Relaxed point defects in RuTe2 (Pa-3)

Each is one defect in a periodic cell, named by the atoms that it adds and removes. Nearby atoms may have rearranged, and its site needn't be the most stable one. Unless it was free, the lattice is the bulk crystal's, which may come from another functional.

Ru in place of one Te atom (Ru17Te31, charge +2), loosely relaxed in r2SCAN+rVV10:
48
Lattice="6.4166 -6.4166 -6.4166 6.4166 6.4166 -6.4166 6.4166 -6.4166 6.4166" pbc="T T T"
Te 13.625 -0.794 -10.472
Ru 9.623 0.01 -9.624
Te 10.444 -2.383 -8.795
Te 13.638 -2.403 -7.224
Te 8.812 0.813 -7.23
Ru 16.044 -3.217 -6.409
Ru 12.819 -0.015 -6.437
Ru 9.627 3.204 -6.401
Ru 9.531 -3.289 -6.196
Te 12.02 -4.064 -5.577
Te 10.426 -0.818 -5.599
Te 5.606 2.381 -5.601
Te 7.255 -0.828 -4.06
Te 13.64 -7.247 -4.031
Te 15.255 -4.027 -4.018
Te 13.644 -0.827 -4.03
Te 8.814 2.395 -4.024
Ru 8.894 -3.919 -3.94
Ru 9.535 -6.147 -3.3
Ru 6.647 -3.303 -3.289
Ru 12.863 -3.225 -3.22
Ru 9.609 0.013 -3.225
Ru 6.434 3.199 -3.205
Te 10.442 -8.797 -2.407
Te 5.61 -5.61 -2.403
Te 12.037 -5.594 -2.403
Te 10.395 -2.456 -2.444
Te 4.041 -2.387 -2.388
Te 5.612 0.802 -2.41
Te 12.004 0.801 -2.417
Te 13.626 -8.812 -0.807
Te 8.781 -5.57 -0.814
Te 7.241 -2.402 -0.806
Te 13.64 -2.41 -0.819
Te 2.365 0.789 -0.802
Te 8.809 0.817 -0.822
Ru 12.826 -6.435 -0.015
Ru 9.626 -3.229 0.024
Ru 6.403 -0.015 -0.015
Ru 12.813 -0.028 -0.026
Te 12.043 -10.488 0.779
Te 10.429 -7.244 0.798
Te 5.606 -4.038 0.806
Te 4.012 -0.813 0.796
Te 10.423 -0.835 0.805
Te 8.828 -4.026 2.414
Ru 9.623 -6.404 3.205
Ru 6.43 -3.214 3.211

Ru in place of one Te atom (Ru17Te31, charge -2), loosely relaxed in r2SCAN+rVV10:
48
Lattice="6.4166 -6.4166 -6.4166 6.4166 6.4166 -6.4166 6.4166 -6.4166 6.4166" pbc="T T T"
Ru 9.636 0.014 -9.63
Te 10.454 -2.368 -8.783
Te 8.798 -5.606 -7.212
Te 13.643 -2.398 -7.241
Te 8.804 0.815 -7.237
Ru 16.045 -3.228 -6.402
Ru 12.83 -0.012 -6.429
Ru 9.611 3.2 -6.414
Ru 9.584 -3.242 -6.27
Te 10.438 -7.242 -5.589
Te 5.633 -4.055 -5.601
Te 11.99 -4.066 -5.565
Te 10.452 -0.827 -5.579
Te 5.601 2.376 -5.6
Te 7.284 -0.865 -4.051
Te 7.26 -7.21 -4.047
Te 13.653 -7.245 -4.03
Ru 8.839 -3.977 -4.05
Te 15.234 -4.033 -4.021
Te 13.654 -0.835 -4.033
Te 8.807 2.395 -4.022
Ru 9.622 -6.306 -3.218
Ru 6.524 -3.237 -3.222
Ru 12.852 -3.228 -3.225
Ru 9.626 0.021 -3.212
Ru 6.422 3.208 -3.216
Te 10.314 -2.508 -2.542
Te 10.451 -8.777 -2.386
Te 5.611 -5.588 -2.394
Te 12.019 -5.577 -2.375
Te 4.038 -2.376 -2.379
Te 5.608 0.818 -2.407
Te 12.007 0.809 -2.394
Te 8.787 -5.56 -0.851
Te 13.641 -8.798 -0.818
Te 7.247 -2.385 -0.823
Te 13.637 -2.397 -0.83
Te 8.811 0.818 -0.826
Ru 12.822 -6.427 0
Ru 9.613 -3.229 0.015
Ru 6.41 -0.006 -0.011
Ru 12.836 -0.013 -0.016
Te 10.429 -7.249 0.808
Te 5.597 -4.041 0.815
Te 10.446 -0.846 0.806
Te 8.813 -4.026 2.399
Ru 9.616 -6.404 3.209
Ru 6.423 -3.213 3.2

Ru in place of one Te atom (Ru17Te31, charge -4), loosely relaxed in r2SCAN+rVV10:
48
Lattice="6.4166 -6.4166 -6.4166 6.4166 6.4166 -6.4166 6.4166 -6.4166 6.4166" pbc="T T T"
Te 10.454 -2.375 -8.802
Te 13.637 -2.4 -7.26
Te 8.794 0.822 -7.257
Te 8.784 -5.585 -7.223
Ru 9.604 -3.219 -6.365
Ru 16.035 -3.235 -6.424
Ru 12.817 -0.019 -6.433
Ru 9.604 3.2 -6.42
Te 5.617 -4.061 -5.595
Te 11.959 -4.073 -5.575
Te 10.438 -0.852 -5.591
Te 7.248 -7.219 -4.056
Ru 8.77 -4.052 -4.054
Te 15.211 -4.051 -4.051
Te 7.261 -0.884 -4.072
Te 13.644 -7.268 -4.047
Te 13.636 -0.852 -4.05
Te 8.792 2.368 -4.041
Ru 9.612 -6.366 -3.228
Ru 16.033 -6.423 -3.231
Ru 6.463 -3.227 -3.213
Ru 12.83 -3.242 -3.238
Ru 9.6 -0.014 -3.234
Ru 6.417 3.196 -3.232
Te 10.257 -2.571 -2.576
Te 10.449 -8.792 -2.385
Te 5.585 -5.585 -2.393
Te 11.989 -5.586 -2.388
Te 4.029 -2.374 -2.377
Te 5.579 0.816 -2.412
Te 11.975 0.798 -2.4
Te 8.773 -5.568 -0.877
Te 13.626 -2.393 -0.854
Te 13.647 -8.802 -0.835
Te 7.235 -2.383 -0.847
Te 8.786 0.816 -0.846
Ru 12.818 -6.436 -0.019
Ru 9.591 -3.24 -0.006
Ru 6.401 -0.016 -0.018
Ru 12.818 -0.016 -0.019
Te 10.423 -7.262 0.804
Te 5.576 -4.054 0.819
Te 11.992 -4.06 0.808
Te 10.431 -0.864 0.796
Te 4.017 -0.834 0.817
Te 8.791 -4.049 2.376
Ru 9.592 -6.423 3.2
Ru 6.407 -3.23 3.201

Ru in place of one Te atom (Ru17Te31, charge +1, atomic moments summing to 1 μB), loosely relaxed in r2SCAN+rVV10:
48
Lattice="6.4166 -6.4166 -6.4166 6.4166 6.4166 -6.4166 6.4166 -6.4166 6.4166" pbc="T T T"
Te 10.444 -2.381 -8.801
Te 12.021 0.799 -8.816
Te 13.635 -2.407 -7.227
Te 8.805 0.809 -7.233
Ru 16.041 -3.217 -6.406
Ru 12.829 -0.015 -6.432
Ru 9.627 3.197 -6.406
Ru 9.562 -3.274 -6.234
Te 12.018 -4.064 -5.567
Te 10.436 -0.813 -5.599
Te 5.608 2.379 -5.605
Te 7.263 -0.843 -4.058
Te 7.223 -7.199 -4.045
Te 13.636 -7.245 -4.028
Te 15.251 -4.024 -4.016
Ru 8.853 -3.913 -3.982
Te 13.64 -0.83 -4.025
Te 8.815 2.4 -4.021
Ru 9.577 -6.222 -3.27
Ru 6.608 -3.297 -3.261
Ru 16.038 -6.405 -3.215
Ru 12.865 -3.233 -3.21
Ru 9.617 0.017 -3.22
Ru 6.433 3.201 -3.211
Te 10.363 -2.461 -2.472
Te 10.438 -8.791 -2.408
Te 12.029 -5.591 -2.398
Te 4.034 -2.384 -2.386
Te 5.615 0.8 -2.416
Te 12.009 0.802 -2.408
Te 13.63 -8.818 -0.802
Te 8.792 -5.566 -0.83
Te 7.244 -2.399 -0.804
Te 13.64 -2.401 -0.812
Te 2.377 0.797 -0.801
Te 8.808 0.818 -0.82
Ru 12.823 -6.438 -0.01
Ru 9.625 -3.226 0.027
Ru 6.401 -0.015 -0.016
Ru 12.823 -0.014 -0.019
Te 12.045 -10.477 0.783
Te 10.42 -7.239 0.798
Te 5.608 -4.037 0.807
Te 4.008 -0.815 0.804
Te 10.433 -0.831 0.798
Te 8.828 -4.025 2.41
Ru 9.619 -6.404 3.207
Ru 6.43 -3.213 3.208

Ru in place of one Te atom (Ru17Te31, charge -1, atomic moments summing to 1.3 μB), loosely relaxed in r2SCAN+rVV10:
48
Lattice="6.4166 -6.4166 -6.4166 6.4166 6.4166 -6.4166 6.4166 -6.4166 6.4166" pbc="T T T"
Te 10.451 -2.378 -8.785
Te 8.795 -5.604 -7.208
Te 13.639 -2.399 -7.231
Te 8.814 0.817 -7.236
Ru 16.041 -3.219 -6.401
Ru 12.829 -0.009 -6.423
Ru 9.611 3.205 -6.407
Ru 9.575 -3.24 -6.29
Te 5.629 -4.055 -5.616
Te 11.99 -4.065 -5.577
Te 10.443 -0.829 -5.586
Te 5.604 2.375 -5.6
Te 7.238 -7.203 -4.051
Te 7.266 -0.857 -4.056
Te 13.649 -7.244 -4.034
Ru 8.833 -3.981 -3.986
Te 15.253 -4.028 -4.016
Te 13.654 -0.831 -4.029
Te 8.809 2.387 -4.022
Ru 16.046 -6.411 -3.215
Ru 9.606 -6.291 -3.239
Ru 6.546 -3.26 -3.243
Ru 12.859 -3.235 -3.227
Ru 9.618 0.012 -3.217
Ru 6.431 3.21 -3.214
Te 10.356 -2.486 -2.485
Te 10.447 -8.783 -2.386
Te 5.612 -5.605 -2.395
Te 12.026 -5.587 -2.389
Te 4.039 -2.368 -2.374
Te 5.612 0.818 -2.407
Te 12.005 0.813 -2.408
Te 13.639 -8.804 -0.82
Te 8.79 -5.573 -0.84
Te 7.246 -2.389 -0.816
Te 13.635 -2.398 -0.829
Te 8.811 0.823 -0.822
Ru 12.834 -6.426 -0.009
Ru 9.618 -3.233 0.018
Ru 6.411 -0.009 -0.015
Ru 12.821 -0.013 -0.022
Te 10.438 -7.244 0.808
Te 5.594 -4.038 0.808
Te 4.02 -0.819 0.815
Te 10.436 -0.843 0.805
Te 8.814 -4.022 2.405
Ru 9.621 -6.399 3.207
Ru 6.419 -3.207 3.197

Te in place of one Ru atom (Ru15Te33, charge +2), relaxed in r2SCAN+rVV10:
48
Lattice="6.4166 -6.4166 -6.4166 6.4166 6.4166 -6.4166 6.4166 -6.4166 6.4166" pbc="T T T"
Te 13.723 -0.932 -10.202
Ru 9.597 -0.003 -9.59
Te 10.438 -2.4 -8.801
Te 12.005 0.818 -8.812
Te 7.327 3.789 -7.297
Te 15.23 -5.578 -7.233
Te 13.618 -2.398 -7.202
Te 8.831 0.779 -7.206
Ru 9.645 -3.202 -6.415
Ru 16.011 -3.181 -6.414
Ru 6.42 -0.003 -6.416
Te 12.021 -4.046 -5.598
Te 10.448 -0.832 -5.601
Te 5.592 2.376 -5.576
Te 16.615 -7.316 -5.501
Te 13.615 -7.214 -4.006
Te 8.816 -4.036 -4.024
Te 15.221 -4.033 -4.015
Te 7.236 -0.84 -4.03
Te 8.816 2.368 -4.026
Ru 12.844 -9.586 -3.239
Ru 9.645 -6.417 -3.192
Ru 6.414 -3.202 -3.195
Ru 12.839 -3.225 -3.224
Ru 9.61 -0.008 -3.23
Ru 6.409 3.161 -3.18
Te 10.436 -8.794 -2.394
Te 12.017 -5.586 -2.387
Te 4.032 -2.393 -2.404
Te 10.437 -2.39 -2.395
Te 5.64 0.789 -2.411
Te 2.64 0.89 -0.918
Te 13.66 -8.799 -0.842
Te 8.807 -5.593 -0.82
Te 7.232 -2.379 -0.822
Ru 6.42 -6.42 0
Ru 3.242 -3.243 -0.005
Ru 9.607 -3.223 -0.003
Te 0.002 -0.002 -0.001
Ru 6.421 -0.004 0
Te 10.424 -7.203 0.785
Te 5.635 -4.027 0.783
Te 4.027 -0.847 0.813
Te 11.926 -10.213 0.878
Te 7.249 -7.245 2.395
Te 8.814 -4.027 2.382
Ru 9.659 -6.423 3.17
Te 5.53 -5.493 3.783

Te in place of one Ru atom (Ru15Te33, charge +4), relaxed in r2SCAN+rVV10:
48
Lattice="6.4166 -6.4166 -6.4166 6.4166 6.4166 -6.4166 6.4166 -6.4166 6.4166" pbc="T T T"
Te 13.734 -0.921 -10.178
Ru 9.625 0.001 -9.601
Te 10.438 -2.4 -8.802
Te 7.325 3.787 -7.309
Te 15.227 -5.582 -7.235
Te 13.619 -2.402 -7.195
Te 8.83 0.78 -7.209
Ru 9.637 -3.208 -6.405
Ru 16.02 -3.197 -6.416
Ru 6.42 -0.002 -6.416
Ru 12.835 -0.005 -6.418
Te 12.021 -4.052 -5.599
Te 10.446 -0.834 -5.605
Te 5.595 2.38 -5.592
Te 13.614 -7.223 -4.007
Te 8.817 -4.03 -4.021
Te 15.22 -4.035 -4.012
Te 7.239 -0.825 -4.032
Te 13.663 -0.837 -4.034
Te 8.82 2.371 -4.027
Ru 12.846 -9.612 -3.217
Ru 9.639 -6.412 -3.207
Ru 6.427 -3.194 -3.195
Ru 12.826 -3.231 -3.222
Ru 9.617 -0.013 -3.215
Ru 6.406 3.187 -3.202
Te 10.431 -8.797 -2.393
Te 5.591 -5.589 -2.384
Te 12.016 -5.601 -2.385
Te 4.032 -2.39 -2.406
Te 10.432 -2.398 -2.399
Te 5.641 0.798 -2.411
Te 2.653 0.9 -0.914
Te 13.657 -8.801 -0.827
Te 8.807 -5.592 -0.817
Te 7.231 -2.372 -0.818
Ru 3.235 -3.229 -0.001
Ru 9.614 -3.219 -0.015
Te 0.002 -0.002 0.001
Ru 6.421 -0.002 0
Te 10.425 -7.204 0.787
Te 5.636 -4.025 0.775
Te 4.031 -0.844 0.815
Te 11.929 -10.21 0.892
Te 10.186 -0.912 0.911
Te 8.814 -4.027 2.383
Ru 9.631 -6.427 3.18
Te 5.521 -5.503 3.761

Te in place of one Ru atom (Ru15Te33, charge +3, atomic moments summing to 0.8 μB), relaxed in r2SCAN+rVV10:
48
Lattice="6.4166 -6.4166 -6.4166 6.4166 6.4166 -6.4166 6.4166 -6.4166 6.4166" pbc="T T T"
Te 13.73 -0.925 -10.19
Ru 9.609 -0.001 -9.591
Te 10.44 -2.4 -8.803
Te 12.006 0.825 -8.808
Te 7.327 3.787 -7.302
Te 15.224 -5.581 -7.234
Te 13.618 -2.402 -7.198
Te 8.828 0.778 -7.203
Ru 9.644 -3.204 -6.41
Ru 16.015 -3.191 -6.416
Ru 6.417 -0.007 -6.416
Ru 12.836 -0.005 -6.42
Te 12.022 -4.05 -5.597
Te 10.448 -0.832 -5.602
Te 5.594 2.374 -5.585
Te 16.609 -7.318 -5.502
Te 13.614 -7.215 -4.008
Te 8.814 -4.035 -4.026
Te 15.221 -4.035 -4.014
Te 7.241 -0.831 -4.03
Te 13.664 -0.833 -4.03
Te 8.82 2.369 -4.026
Ru 12.844 -9.595 -3.23
Ru 9.642 -6.414 -3.196
Ru 6.42 -3.195 -3.195
Ru 12.833 -3.228 -3.222
Ru 9.617 -0.01 -3.219
Ru 6.41 3.175 -3.193
Te 10.433 -8.796 -2.392
Te 12.018 -5.594 -2.386
Te 4.031 -2.391 -2.405
Te 10.433 -2.397 -2.4
Te 5.64 0.793 -2.413
Te 2.646 0.897 -0.914
Te 13.661 -8.802 -0.836
Te 8.807 -5.589 -0.817
Te 7.232 -2.377 -0.82
Ru 3.24 -3.238 -0.003
Ru 9.612 -3.217 -0.008
Te 0.003 -0.002 0
Ru 6.415 -0.006 -0.003
Te 10.42 -7.205 0.786
Te 5.636 -4.027 0.778
Te 4.025 -0.846 0.816
Te 11.928 -10.211 0.886
Te 8.813 -4.026 2.382
Ru 9.643 -6.424 3.175
Te 5.53 -5.497 3.771

Te in place of one Ru atom (Ru15Te33, charge +5, atomic moments summing to 0.9 μB), relaxed in r2SCAN+rVV10:
48
Lattice="6.4166 -6.4166 -6.4166 6.4166 6.4166 -6.4166 6.4166 -6.4166 6.4166" pbc="T T T"
Te 13.735 -0.924 -10.175
Ru 9.624 0.002 -9.599
Te 10.44 -2.402 -8.805
Te 12.005 0.822 -8.796
Te 7.334 3.746 -7.314
Te 15.217 -5.584 -7.239
Te 13.619 -2.402 -7.192
Te 8.833 0.775 -7.207
Ru 9.634 -3.203 -6.407
Ru 16.02 -3.206 -6.416
Ru 6.418 -0.005 -6.418
Te 12.024 -4.054 -5.597
Te 10.453 -0.831 -5.599
Te 5.587 2.38 -5.584
Te 16.591 -7.322 -5.503
Te 13.612 -7.216 -4.011
Te 8.821 -4.031 -4.024
Te 15.222 -4.036 -4.011
Te 7.244 -0.825 -4.035
Te 8.825 2.371 -4.025
Ru 12.847 -9.608 -3.216
Ru 9.634 -6.412 -3.208
Ru 6.425 -3.207 -3.211
Ru 12.829 -3.221 -3.209
Ru 9.62 -0.015 -3.209
Ru 6.408 3.184 -3.205
Te 10.43 -8.798 -2.393
Te 12.01 -5.601 -2.384
Te 4.032 -2.391 -2.408
Te 10.432 -2.398 -2.398
Te 5.642 0.792 -2.41
Te 2.664 0.902 -0.914
Te 13.666 -8.805 -0.837
Te 8.804 -5.59 -0.818
Te 7.229 -2.374 -0.823
Ru 6.421 -6.42 -0.001
Ru 3.232 -3.219 -0.002
Ru 9.62 -3.217 -0.011
Te 0.002 -0.002 -0.002
Ru 6.417 -0.006 -0.002
Te 10.42 -7.2 0.791
Te 5.633 -4.024 0.772
Te 4.034 -0.84 0.82
Te 11.92 -10.17 0.893
Te 7.249 -7.249 2.379
Te 8.814 -4.025 2.386
Ru 9.628 -6.428 3.183
Te 5.519 -5.501 3.755
